Relaxed point defects in Be3Si3Cu2Ni4 (P63/mmc)

Each is one defect in a periodic cell, named by the atoms that it adds and removes. Nearby atoms may have rearranged, and its site needn't be the most stable one. Unless it was free, the lattice is the bulk crystal's, which may come from another functional.

One interstitial H atom (Be18Cu12HNi24Si18), relaxed in r2SCAN with the lattice free:
73
Lattice="-0.0093 -6.4163 0.0022 5.5611 -3.2001 -0.0075 -0.0331 -0.0076 21.5523" pbc="T T T"
Be 3.706 -6.419 0.345
Ni 1.81 -5.166 0.607
Ni 3.58 -2.269 0.609
Ni 0.187 -2.203 0.609
Si 5.448 -7.576 1.725
Si 1.832 -7.35 1.73
Si 3.846 -4.335 1.727
Be 1.858 -3.215 2.142
Ni 3.719 -8.555 2.979
Ni 1.857 -5.368 2.973
Ni -0.004 -2.136 2.974
Be 0 -6.425 3.443
Be 3.711 -6.42 3.387
Cu 0.049 -4.251 4.162
Cu 3.66 -4.259 4.173
Cu 1.871 -1.135 4.175
Si 1.873 -5.345 5.327
Si 0.021 -2.148 5.329
Si 3.682 -2.158 5.356
Cu 5.489 -7.563 6.494
Cu 1.848 -7.402 6.541
Cu 3.826 -4.291 6.534
H 1.267 -3.562 7.387
Be 3.708 -6.409 7.455
Be 0.018 -6.436 7.607
Ni 1.874 -5.188 7.705
Ni 0.139 -2.248 7.721
Ni 3.663 -2.168 7.767
Be 1.824 -3.232 8.944
Si 1.848 -7.351 8.993
Si 3.805 -4.395 8.987
Si 5.329 -7.59 9.076
Ni 1.806 -5.248 10.11
Ni 0.035 -2.305 10.127
Ni 3.483 -2.219 10.158
Be 5.496 -3.252 10.412
Be 3.637 -6.46 10.793
Be 1.78 -3.258 11.343
Ni 5.423 -7.687 11.432
Ni 1.676 -7.389 11.401
Ni 3.798 -4.321 11.383
Si 1.891 -5.372 12.501
Si 5.476 -5.449 12.496
Si 3.584 -2.114 12.504
Be 5.519 -3.216 13.264
Ni 3.49 -4.228 13.75
Ni 0.128 -4.174 13.78
Ni 1.841 -1.268 13.762
Be 3.674 -6.441 13.997
Cu 3.843 -8.565 14.94
Cu 5.431 -5.208 14.942
Be 1.822 -3.221 14.928
Cu 1.752 -5.515 14.957
Si 0.001 -4.279 16.156
Si 3.636 -4.273 16.151
Si 1.82 -1.131 16.154
Cu 3.754 -8.435 17.344
Cu 5.372 -5.354 17.343
Cu 1.901 -5.511 17.357
Be 1.824 -3.23 17.406
Be -0.026 -0.02 18.265
Ni 0.125 -4.235 18.536
Ni 3.545 -4.186 18.537
Ni 1.803 -1.264 18.539
Be 3.674 -6.431 19.085
Si 1.726 -5.337 19.795
Si 3.708 -2.248 19.791
Si 0.036 -2.083 19.794
Ni 5.35 -7.476 20.887
Ni 1.919 -7.357 20.898
Ni 3.75 -4.447 20.896
Be 1.825 -3.22 20.993
Be -0.026 -0.016 21.536
